Relaxed crystal structures

Ba3BiRu2O9 (C2/c), relaxed in r2SCAN:
{"group": "C2/c", "cell": {"a": 5.962, "b": 10.307, "c": 14.76, "beta": 90.95}, "sites": [["Ba", "4e", 0, 0.002, 0.25], ["Ba", "8f", 0.0045, 0.334, 0.6016], ["Bi", "4a", 0, 0, 0], ["Ru", "8f", 0.0106, 0.3332, 0.1635], ["O", "4e", 0, 0.4891, 0.25], ["O", "8f", 0.0276, 0.1742, 0.0945], ["O", "8f", 0.2079, 0.4101, 0.4188], ["O", "8f", 0.2323, 0.2569, 0.2572], ["O", "8f", 0.2393, 0.0903, 0.8993]]}
